Relaxed structures from a DFT study of interstitial O near the interface of amorphous HfO2 on amorphous InGaZn4O7

They can include metastable forms and reference structures, such as a clean host or a free molecule. Learned potentials proposed many of the starting structures, and made any amorphous part.

A periodic cell (Ga11Hf40In11O158Zn44), relaxed in r2SCAN:
264
Lattice="11 0 0 0 11 0 0 0 26.5684" pbc="T T T"
O 4.381 8.608 0.123
O 2.938 6.47 0.649
O 10.948 7.123 0.561
In 1.495 2.525 0.825
O 6.757 8.961 0.92
O 9.704 9.499 0.894
Zn 0.133 10.8 1.039
Zn 7.335 7.107 1.116
O 6.166 5.549 1.319
Zn 5.902 1.788 1.431
Zn 2.847 8.364 1.44
O 1.853 9.969 1.42
O 1.286 4.479 1.453
O 5.174 10.973 1.529
In 7.973 10.507 1.596
O 10.864 1.584 2.006
Zn 4.417 6.021 1.964
Zn 3.318 0.049 2.122
Zn 10.158 7.934 2.184
O 7.802 1.444 2.307
O 2.635 1.856 2.449
Zn 5.521 9.129 2.513
O 5.415 3.232 2.593
O 8.905 4.132 2.656
Zn 6.932 4.366 2.684
Ga 9.303 2.367 2.756
O 8.416 7.258 2.781
O 4.21 7.799 2.866
Zn 1.465 5.175 3.199
O 3.448 5.406 3.587
O 0.11 6.507 3.648
O 7.03 9.952 3.577
Zn 0.986 1.832 3.691
In 3.733 3.209 3.726
O 10.249 9.174 3.912
O 3.964 10.58 3.988
In 9.043 5.712 4.11
Zn 5.762 0.216 4.383
O 1.711 3.516 4.412
O 9.954 1.882 4.499
Zn 8.196 8.7 4.459
O 7.097 4.878 4.609
Ga 3.589 7.026 4.609
O 2.176 8.359 4.552
Zn 10.128 10.948 4.703
Ga 0.396 7.955 4.767
O 5.02 2.048 5.02
O 1.255 0.299 5.069
Ga 2.722 10.032 5.156
Zn 6.365 3.35 5.436
O 8.267 7.203 5.662
O 5.042 7.387 5.685
Zn 1.037 4.684 5.881
O 10.039 4.959 5.851
Zn 9.557 3.062 6.092
Zn 6.513 6.145 6.066
O 8.866 10.395 6.075
O 2.377 6.087 6.183
O 5.973 10.821 6.382
Ga 1.176 1.353 6.62
O 0.091 7.95 6.578
O 7.76 2.409 6.712
Zn 4.666 1.305 6.76
O 5.353 4.494 6.831
Zn 5.283 8.956 6.803
Ga 7.654 0.489 6.921
O 0.463 3.003 6.907
O 3.253 9.489 6.879
In 9.459 6.581 7.308
Zn 10.166 9.583 7.338
O 2.844 1.126 7.371
Zn 3.715 5.303 7.426
Zn 1.998 7.674 7.537
O 0.077 0.316 7.686
O 7.62 5.55 7.945
In 6.594 3.659 8.372
O 6.215 8.348 8.425
O 5.221 2.036 8.489
Ga 2.659 10.469 8.476
O 7.659 0.253 8.733
Zn 0.684 3.925 8.688
O 10.725 5.615 8.695
O 3.506 6.87 8.678
O 9.333 8.424 8.719
O 2.631 4.173 8.874
O 1.447 9.102 8.854
Zn 3.307 2.375 9.187
Ga 0.249 0.981 9.412
Zn 5.736 0.55 9.593
In 6.731 6.475 9.59
Zn 4.532 8.318 9.641
O 4.191 10.267 9.607
O 2.045 0.807 9.8
O 10.715 2.659 9.792
In 7.646 9.362 9.834
O 5.367 4.887 10.003
In 10.861 9.003 10.241
O 7.416 3.119 10.331
Zn 8.292 1.343 10.411
In 3.34 5.577 10.428
Ga 10.291 5.932 10.424
O 10.073 10.983 10.361
O 8.448 6.13 10.841
O 6.21 8.001 10.931
O 4.053 2.122 11.026
O 6.88 0.04 11.101
O 0.42 7.202 11.094
Zn 5.611 3.318 11.29
O 3.618 7.558 11.289
In 3.359 0.008 11.547
O 8.979 8.973 11.487
Zn 8.437 4.26 11.59
O 10.437 4.581 11.69
Zn 10.787 2.663 11.754
O 1.538 9.966 11.952
O 2.315 4.715 12.064
Zn 1.964 8.095 12.067
O 9.088 1.669 12.3
Zn 9.506 10.713 12.27
Zn 2.762 2.76 12.358
Zn 8.432 7.429 12.47
Ga 5.142 7.867 12.577
O 4.752 9.734 12.63
O 4.726 6.003 12.853
O 1.054 1.905 12.958
Zn 6.437 10.738 12.952
Zn 0.479 5.553 13.061
O 5.499 3.603 13.188
O 3.731 0.966 13.487
O 8.162 4.179 13.516
O 6.784 7.234 13.459
Zn 6.345 5.258 13.696
O 1.547 7.156 13.689
Zn 1.091 10.932 13.708
Zn 3.287 5.164 13.776
O 9.7 6.671 13.792
O 6.632 1.464 13.95
Ga 8.264 2.334 13.879
O 10.241 10.006 13.905
O 2.987 3.275 14.338
Zn 10.823 8.163 14.309
O 7.188 9.637 14.364
O 10.912 4.276 14.619
Zn 4.137 10.274 14.594
Hf 4.851 2.25 14.696
O 4.568 8.2 14.726
O 2.229 9.772 14.893
Hf 1.149 2.732 14.972
O 9.338 1.56 15.184
Hf 9.224 5.284 15.262
Hf 2.637 7.756 15.406
Hf 8.8 10.344 15.417
O 7.194 5.868 15.516
Hf 6.57 7.859 15.549
O 0.99 0.891 15.595
O 2.957 5.778 15.608
O 4.798 0.653 16.028
O 5.026 3.768 16.086
O 0.674 7.956 16.1
O 8.54 8.32 16.093
O 8.183 3.768 16.188
O 7.603 0.45 16.625
O 10.286 9.997 16.7
O 1.849 3.292 16.805
Hf 1.348 10.277 16.86
O 9.784 6.005 17.041
O 5.393 6.571 17.026
O 5.934 9.099 17.063
Hf 8.767 2.11 17.201
Hf 3.355 4.644 17.231
O 2.949 8.773 17.171
Hf 6.587 4.725 17.331
Hf 10.182 7.969 17.484
Hf 5.859 0.064 17.68
O 10.256 3.514 18.049
O 1.947 0.69 18.098
Hf 4.499 7.931 18.198
O 10.148 1.031 18.321
O 7.253 2.846 18.305
Hf 0.905 2.297 18.514
O 4.917 4.296 18.541
O 3.009 6.268 18.452
O 0.51 9.256 18.629
O 7.691 5.818 18.698
O 8.824 8.646 18.93
O 4.701 9.899 18.985
O 7.444 0.239 19.08
O 5.102 1.513 19.23
O 2.316 3.828 19.2
Hf 9.57 5.118 19.154
O 0.184 6.671 19.188
Hf 9.313 10.615 19.581
O 5.629 7.424 19.854
Hf 4.197 3.259 20.112
Hf 1.795 5.678 20.122
Hf 7.196 2.005 20.303
Hf 7.667 7.691 20.288
O 8.634 3.635 20.374
Hf 1.116 8.877 20.446
O 0.613 2.022 20.515
Hf 4.377 0.004 20.582
O 2.408 10.383 20.64
O 10.911 4.667 20.769
O 2.676 7.565 20.755
O 8.958 1.136 20.858
O 8.94 6.383 20.948
O 10.848 10.377 21.041
O 5.904 3.429 21.128
O 3.348 1.712 21.197
O 3.529 4.96 21.246
O 8.337 9.518 21.293
O 6.163 0.547 21.472
Hf 9.985 2.761 21.576
Hf 4.694 7.371 21.697
Hf 1.583 0.813 21.88
O 4.73 9.443 21.887
O 10.951 7.948 22.032
O 6.718 7.97 22.169
O 1.376 5.874 22.353
Hf 10.181 5.899 22.486
O 7.862 2.552 22.703
O 5.743 5.882 22.662
Hf 6.622 10.023 22.701
O 1.666 3.119 22.893
Hf 9.926 9.869 22.873
O 10.816 1.139 22.98
Hf 6.519 4.063 22.997
O 1.501 9.711 23.01
O 10.277 3.938 23.23
Hf 2.871 4.568 23.161
O 3.589 7.338 23.393
Hf 1.552 7.676 23.436
O 8.263 5.478 23.474
O 4.596 3.461 23.632
O 8.296 10.882 23.565
O 2.433 0.919 23.784
O 8.858 8.253 23.778
Hf 7.106 7.083 24.11
O 5.717 0.61 24.259
Hf 0.469 2.47 24.517
O 10.963 6.733 24.485
O 6.085 8.909 24.506
Hf 7.742 1.492 24.657
O 2.446 5.671 24.834
O 10.736 9.726 24.805
Hf 4.065 1.855 24.864
Zn 9.097 4.152 24.921
O 7.146 3.562 24.999
Hf 1.822 10.414 25.021
O 9.513 2.104 25.163
O 5.598 6.117 25.267
O 2.119 8.399 25.272
O 2.364 2.939 25.515
Hf 3.9 7.147 25.473
O 10.95 4.127 25.744
Hf 9.849 8.107 25.654
O 3.65 0.024 25.809
O 8.183 7.014 25.922
O 0.816 0.904 26.047
Hf 5.553 10.177 26.072
O 7.276 0.383 26.328
Zn 5.881 4.397 26.284
O 5.059 2.615 26.413
Hf 1.078 5.657 26.391

A periodic cell (Ga11Hf40In11O158Zn44), relaxed in r2SCAN:
264
Lattice="11 0 0 0 11 0 0 0 26.5684" pbc="T T T"
O 4.388 8.6 0.127
O 10.943 7.107 0.553
O 2.946 6.463 0.652
In 1.468 2.509 0.845
O 6.764 8.959 0.92
O 9.707 9.488 0.874
Zn 7.329 7.097 1.116
Zn 0.14 10.781 1.053
O 6.162 5.536 1.317
Zn 5.894 1.782 1.438
Zn 2.856 8.36 1.437
O 1.861 9.963 1.437
O 1.286 4.471 1.468
O 5.166 10.967 1.524
In 7.981 10.499 1.597
O 10.849 1.569 2.021
Zn 4.415 6.008 1.969
Zn 3.318 0.053 2.139
Zn 10.141 7.917 2.173
O 7.792 1.435 2.313
O 2.617 1.851 2.476
Zn 5.534 9.133 2.515
O 5.39 3.227 2.593
O 8.889 4.119 2.674
Zn 6.915 4.351 2.693
Ga 9.29 2.356 2.776
O 8.405 7.252 2.783
O 4.224 7.799 2.865
Zn 1.459 5.174 3.21
O 3.441 5.419 3.61
O 0.095 6.501 3.631
O 7.034 9.957 3.586
Zn 0.973 1.841 3.711
In 3.723 3.209 3.746
O 10.242 9.182 3.897
O 3.972 10.579 4.002
In 9.02 5.715 4.116
Zn 5.771 0.231 4.389
O 1.704 3.529 4.433
O 9.954 1.877 4.517
O 2.165 8.354 4.543
Zn 8.204 8.729 4.509
O 7.073 4.872 4.615
Ga 3.604 7.054 4.594
Ga 0.379 7.952 4.741
Zn 10.137 10.94 4.739
O 5.008 2.054 5.046
O 1.254 0.305 5.097
Ga 2.709 10.03 5.147
Zn 6.359 3.349 5.47
O 8.225 7.198 5.675
O 5.031 7.411 5.7
Zn 1.031 4.717 5.901
O 10.024 4.974 5.853
Zn 9.564 3.075 6.104
Zn 6.49 6.152 6.061
O 8.892 10.349 6.108
O 2.378 6.104 6.253
O 6.011 10.836 6.386
O 0.052 7.904 6.539
Ga 1.166 1.39 6.635
O 7.773 2.417 6.718
Zn 4.669 1.279 6.784
Zn 5.302 8.997 6.782
Ga 7.705 0.492 6.932
O 0.473 3.051 6.915
O 5.356 4.541 6.853
O 3.254 9.47 6.858
In 9.436 6.587 7.32
O 2.828 1.142 7.4
Zn 10.286 9.58 7.395
Zn 3.708 5.307 7.474
Zn 1.974 7.678 7.516
O 10.982 0.437 7.676
O 7.612 5.562 8.001
In 6.606 3.691 8.396
O 6.215 8.339 8.428
Ga 2.664 10.453 8.447
O 5.242 2.092 8.464
O 1.252 9.203 8.626
O 7.718 0.289 8.749
Zn 0.659 3.915 8.715
O 10.666 5.581 8.723
O 9.345 8.406 8.739
O 3.498 6.889 8.807
O 2.623 4.152 8.877
Zn 3.321 2.352 9.202
O 4.354 10.401 9.324
Ga 0.256 0.935 9.435
Zn 5.805 0.673 9.629
In 6.698 6.481 9.638
Zn 4.547 8.447 9.56
O 2.054 0.709 9.846
O 10.742 2.617 9.835
In 7.678 9.374 9.816
O 5.34 4.898 10.039
In 10.915 8.936 10.279
Zn 8.319 1.364 10.433
O 7.388 3.123 10.389
O 10.118 10.894 10.387
In 3.292 5.524 10.453
Ga 10.26 5.929 10.456
O 3.081 8.83 10.724
O 8.413 6.136 10.888
O 6.028 8.014 10.909
O 4.112 2.052 11.001
O 0.531 7.126 11.048
O 6.922 0.017 11.102
Zn 5.58 3.344 11.343
O 8.94 8.892 11.502
In 3.369 10.864 11.491
Zn 8.409 4.275 11.637
O 10.407 4.576 11.721
Zn 10.793 2.662 11.784
O 2.273 4.534 12.036
Zn 2.148 7.986 12.103
O 1.46 9.864 12.141
O 9.111 1.616 12.303
O 3.79 6.71 12.283
Zn 9.473 10.641 12.259
Zn 2.776 2.607 12.381
Zn 8.308 7.408 12.551
Ga 5.154 7.947 12.64
O 4.798 9.773 12.692
O 1.013 1.836 12.998
Zn 0.605 5.465 13.028
Zn 6.464 10.783 12.969
O 5.182 3.963 13.164
O 3.699 0.969 13.423
O 6.579 7.03 13.438
O 8.198 4.109 13.565
Zn 3.517 5.118 13.583
O 1.436 7.182 13.675
O 6.577 1.603 13.819
Zn 1.059 10.933 13.78
Ga 8.302 2.276 13.881
O 9.575 6.687 13.868
O 10.219 10.001 13.911
Zn 6.489 5.09 13.965
Zn 10.78 8.146 14.283
O 7.224 9.573 14.313
O 2.964 3.233 14.387
O 10.969 4.306 14.611
Zn 4.113 10.288 14.605
Hf 4.821 2.245 14.658
O 4.548 8.192 14.735
O 2.222 9.747 14.905
Hf 1.161 2.735 14.994
O 9.352 1.534 15.202
Hf 9.294 5.269 15.315
O 3.086 5.749 15.437
Hf 2.606 7.705 15.388
Hf 8.781 10.306 15.422
Hf 6.552 7.845 15.541
O 1.03 0.864 15.591
O 7.277 5.89 15.612
O 4.784 0.681 16.002
O 5.109 3.766 16.033
O 0.666 7.878 16.098
O 8.218 3.761 16.223
O 8.504 8.334 16.155
O 7.568 0.455 16.574
O 10.32 9.969 16.645
O 1.845 3.321 16.823
Hf 1.365 10.259 16.884
O 5.383 6.552 17.016
O 5.9 9.095 17.028
Hf 3.399 4.648 17.126
O 9.822 5.998 17.104
Hf 8.757 2.081 17.223
O 2.928 8.75 17.159
Hf 6.616 4.708 17.369
Hf 10.172 7.985 17.483
Hf 5.851 0.067 17.668
O 1.961 0.706 18.078
O 10.26 3.501 18.069
Hf 4.486 7.913 18.188
O 10.159 1.009 18.306
O 7.251 2.846 18.324
O 2.985 6.228 18.344
Hf 0.907 2.305 18.534
O 4.897 4.264 18.501
O 0.469 9.3 18.626
O 7.694 5.81 18.731
O 8.82 8.644 18.939
O 7.466 0.254 19.04
O 4.705 9.885 18.96
O 5.093 1.492 19.211
O 2.309 3.797 19.235
Hf 9.578 5.114 19.181
O 0.23 6.747 19.259
Hf 9.33 10.605 19.583
O 5.636 7.417 19.835
Hf 4.188 3.234 20.091
Hf 1.821 5.66 20.097
Hf 7.199 1.988 20.319
Hf 7.669 7.683 20.295
O 8.644 3.627 20.379
Hf 1.097 8.805 20.416
O 0.618 1.991 20.525
O 2.728 7.557 20.65
O 2.396 10.334 20.594
Hf 4.363 10.974 20.564
O 10.934 4.654 20.758
O 8.967 1.118 20.857
O 8.963 6.384 20.949
O 10.863 10.344 21.045
O 5.895 3.413 21.116
O 3.338 1.675 21.189
O 3.563 4.986 21.208
O 8.336 9.51 21.292
O 6.156 0.521 21.448
Hf 9.995 2.741 21.581
Hf 4.69 7.356 21.677
Hf 1.583 0.745 21.866
O 4.714 9.429 21.881
O 10.951 7.961 22.056
O 6.709 7.966 22.163
O 1.395 5.909 22.324
Hf 10.201 5.886 22.486
O 7.856 2.532 22.679
O 5.743 5.868 22.65
Hf 6.596 10.022 22.714
O 1.71 3.193 22.93
Hf 9.896 9.858 22.86
O 10.827 1.134 22.961
Hf 6.532 4.053 22.987
O 1.592 9.707 23.009
Hf 2.923 4.629 23.144
O 10.292 3.93 23.22
O 3.572 7.295 23.37
O 8.269 5.47 23.458
Hf 1.538 7.687 23.461
O 4.61 3.462 23.633
O 8.283 10.873 23.562
O 2.375 0.961 23.797
O 8.841 8.249 23.779
Hf 7.104 7.066 24.102
O 5.721 0.588 24.244
Hf 0.515 2.455 24.503
O 10.954 6.71 24.482
O 6.062 8.884 24.505
Hf 7.75 1.488 24.662
O 2.449 5.664 24.846
O 10.761 9.68 24.761
Hf 4.061 1.865 24.865
Zn 9.122 4.131 24.914
O 7.167 3.557 24.985
Hf 1.831 10.413 25.023
O 9.533 2.084 25.126
O 5.594 6.099 25.257
O 2.131 8.392 25.286
Hf 3.905 7.143 25.471
O 2.383 2.911 25.57
Hf 9.842 8.091 25.65
O 10.971 4.1 25.747
O 3.658 0.013 25.782
O 8.177 6.999 25.918
O 0.81 0.879 26.055
Hf 5.557 10.169 26.07
O 7.284 0.373 26.324
Zn 5.895 4.386 26.276
O 5.09 2.594 26.396
Hf 1.084 5.639 26.401

A periodic cell (Ga11Hf40In11O158Zn44), relaxed in r2SCAN:
264
Lattice="11 0 0 0 11 0 0 0 26.5684" pbc="T T T"
O 4.378 8.591 0.127
O 10.932 7.105 0.553
O 2.93 6.457 0.656
In 1.465 2.515 0.827
O 6.752 8.949 0.921
O 9.699 9.483 0.88
Zn 0.127 10.783 1.042
Zn 7.324 7.093 1.108
O 6.162 5.533 1.311
Zn 5.896 1.771 1.422
Zn 2.844 8.349 1.443
O 1.852 9.955 1.405
O 1.264 4.469 1.463
O 5.163 10.959 1.511
In 7.968 10.491 1.589
O 10.847 1.567 2.009
Zn 4.417 6.009 1.96
Zn 3.312 0.043 2.111
Zn 10.15 7.919 2.175
O 7.793 1.428 2.298
O 2.622 1.843 2.442
Zn 5.51 9.128 2.513
O 5.405 3.211 2.584
O 8.888 4.118 2.659
Zn 6.915 4.35 2.687
Ga 9.288 2.353 2.759
O 8.408 7.251 2.776
O 4.206 7.786 2.872
Zn 1.468 5.171 3.201
O 3.451 5.388 3.576
O 0.105 6.506 3.638
O 7.024 9.948 3.579
Zn 0.977 1.821 3.685
In 3.727 3.191 3.719
O 10.241 9.174 3.905
O 3.975 10.575 3.974
In 9.029 5.706 4.101
Zn 5.767 0.221 4.388
O 1.706 3.499 4.408
Zn 8.192 8.692 4.447
O 9.939 1.872 4.501
O 7.079 4.874 4.612
Ga 3.576 7.012 4.604
O 2.174 8.37 4.556
Zn 10.121 10.941 4.711
Ga 0.395 7.957 4.751
O 5.017 2.042 5.027
O 1.261 0.3 5.067
Ga 2.734 10.04 5.149
Zn 6.359 3.346 5.455
O 8.259 7.204 5.658
O 5.025 7.37 5.7
O 10.021 4.956 5.838
Zn 1.013 4.678 5.857
Zn 9.537 3.06 6.086
O 2.354 6.082 6.112
Zn 6.506 6.138 6.067
O 8.876 10.392 6.098
O 5.987 10.827 6.393
Ga 1.179 1.364 6.607
O 0.089 7.948 6.565
O 7.749 2.417 6.724
Zn 4.678 1.315 6.777
O 5.321 4.467 6.845
Zn 5.308 8.957 6.785
Ga 7.667 0.5 6.928
O 0.443 3.003 6.891
O 3.281 9.525 6.874
In 9.447 6.579 7.301
O 2.845 1.16 7.377
Zn 3.685 5.316 7.352
Zn 10.191 9.586 7.359
Zn 1.952 7.701 7.486
O 0.083 0.33 7.676
O 7.583 5.558 7.927
In 6.551 3.685 8.415
O 5.223 2.026 8.523
O 6.184 8.365 8.464
Ga 2.667 10.516 8.466
O 3.411 6.869 8.595
O 7.684 0.28 8.746
Zn 0.613 3.891 8.673
O 10.669 5.574 8.68
O 9.375 8.409 8.728
O 1.46 9.15 8.821
O 2.567 4.158 8.864
Zn 3.314 2.394 9.209
Ga 0.234 0.966 9.408
Zn 4.429 8.33 9.48
Zn 5.772 0.522 9.603
In 6.742 6.521 9.575
O 4.186 10.291 9.626
O 2.037 0.842 9.816
O 10.627 2.627 9.784
In 7.764 9.387 9.84
O 5.327 4.983 10.019
In 3.228 5.604 10.32
In 10.967 8.981 10.295
Zn 8.27 1.409 10.423
O 7.353 3.171 10.405
Ga 10.327 5.951 10.424
O 10.094 10.928 10.35
O 8.483 6.109 10.819
O 0.648 7.12 10.923
O 6.502 8.028 11.007
O 6.94 0.029 11.118
O 4.049 2.2 11.061
O 3.787 7.492 11.234
Zn 5.556 3.455 11.361
O 9.104 8.892 11.513
In 3.36 0.065 11.554
Zn 8.471 4.297 11.615
Zn 10.777 2.647 11.741
O 10.508 4.589 11.689
O 1.605 9.909 11.955
Zn 2.104 8.034 12.1
O 2.491 4.842 12.161
Zn 9.473 10.685 12.238
O 9.097 1.649 12.296
Zn 2.753 2.82 12.399
Zn 8.213 7.43 12.438
Ga 5.216 8.031 12.38
O 4.777 9.812 12.683
O 1.051 1.929 12.954
Zn 0.644 5.459 13.025
Zn 6.449 10.827 12.985
O 5.185 4.063 13.211
O 3.721 1.019 13.472
O 8.218 4.143 13.54
O 6.481 7.111 13.469
O 1.299 7.191 13.639
Zn 1.08 10.907 13.702
O 6.572 1.653 13.829
Zn 3.569 5.133 13.85
O 3.939 7.517 13.837
Ga 8.299 2.319 13.879
Zn 6.543 5.166 13.941
O 9.412 6.705 13.868
O 10.236 10.042 13.885
Zn 10.638 8.145 14.2
O 7.254 9.613 14.305
O 2.954 3.262 14.406
O 10.963 4.335 14.615
Zn 4.041 10.382 14.619
Hf 4.827 2.295 14.692
O 2.206 9.742 14.914
Hf 1.135 2.732 14.992
O 4.521 8.251 14.992
O 9.359 1.566 15.191
Hf 9.299 5.295 15.331
Hf 2.404 7.695 15.389
Hf 8.811 10.381 15.4
Hf 6.654 7.874 15.533
O 1.022 0.879 15.58
O 2.962 5.763 15.612
O 7.286 5.907 15.618
O 4.769 0.739 16.027
O 0.522 7.823 16.043
O 5.057 3.807 16.077
O 8.198 3.78 16.211
O 8.512 8.382 16.168
O 7.563 0.489 16.559
O 10.318 9.99 16.625
O 1.803 3.309 16.831
O 5.839 9.132 16.939
Hf 1.347 10.317 16.897
O 5.427 6.566 17.046
Hf 8.74 2.113 17.233
Hf 3.344 4.63 17.244
O 9.778 6.019 17.156
O 2.807 8.729 17.204
Hf 6.587 4.742 17.379
Hf 10.138 8.016 17.507
Hf 5.851 0.089 17.663
O 1.965 0.728 18.103
O 10.232 3.519 18.082
Hf 4.456 7.928 18.14
O 10.15 1.023 18.294
O 7.242 2.867 18.334
O 2.999 6.246 18.439
Hf 0.884 2.313 18.535
O 4.901 4.27 18.55
O 0.37 9.369 18.644
O 7.658 5.83 18.777
O 8.748 8.658 18.926
O 4.705 9.888 18.931
O 7.467 0.268 19.025
O 5.084 1.492 19.211
O 2.312 3.813 19.218
Hf 9.547 5.124 19.205
O 0.251 6.818 19.301
Hf 9.331 10.602 19.58
O 5.585 7.445 19.822
Hf 4.182 3.223 20.121
Hf 1.807 5.668 20.146
Hf 7.191 1.984 20.322
Hf 7.631 7.668 20.283
O 8.63 3.636 20.395
Hf 1.056 8.784 20.406
O 0.614 1.993 20.526
Hf 4.342 10.957 20.549
O 2.379 10.313 20.584
O 10.925 4.665 20.75
O 8.966 1.122 20.846
O 2.675 7.551 20.752
O 8.957 6.399 20.957
O 5.888 3.401 21.13
O 10.851 10.338 21.056
O 3.329 1.654 21.195
O 3.543 4.966 21.237
O 8.326 9.51 21.289
O 6.142 0.511 21.432
Hf 9.993 2.741 21.581
Hf 4.673 7.35 21.675
Hf 1.57 0.726 21.866
O 4.698 9.426 21.876
O 10.943 7.955 22.061
O 6.693 7.965 22.155
O 1.373 5.879 22.355
Hf 10.179 5.896 22.508
O 5.746 5.863 22.636
O 7.842 2.519 22.682
Hf 6.585 10.018 22.7
O 1.685 3.165 22.913
Hf 9.883 9.847 22.861
O 10.811 1.129 22.957
Hf 6.525 4.048 22.996
O 1.576 9.707 23.018
O 10.278 3.928 23.22
Hf 2.897 4.596 23.167
O 3.583 7.29 23.387
Hf 1.552 7.682 23.442
O 8.258 5.461 23.467
O 4.601 3.452 23.632
O 8.269 10.859 23.563
O 2.361 0.948 23.8
O 8.842 8.225 23.767
Hf 7.091 7.064 24.095
O 5.71 0.582 24.235
Hf 0.501 2.441 24.497
O 10.955 6.712 24.484
O 6.061 8.88 24.5
Hf 7.74 1.478 24.656
O 10.739 9.688 24.771
Hf 4.053 1.848 24.857
Zn 9.113 4.119 24.92
O 2.444 5.654 24.855
O 7.158 3.547 24.99
Hf 1.818 10.4 25.03
O 9.522 2.074 25.128
O 5.587 6.088 25.251
O 2.118 8.379 25.279
O 2.376 2.915 25.544
Hf 3.896 7.13 25.477
Hf 9.837 8.086 25.646
O 10.963 4.093 25.742
O 3.65 0.002 25.779
O 8.168 7 25.912
O 0.804 0.882 26.052
Hf 5.548 10.158 26.064
O 7.272 0.364 26.317
Zn 5.883 4.376 26.276
O 5.072 2.586 26.39
Hf 1.07 5.638 26.396
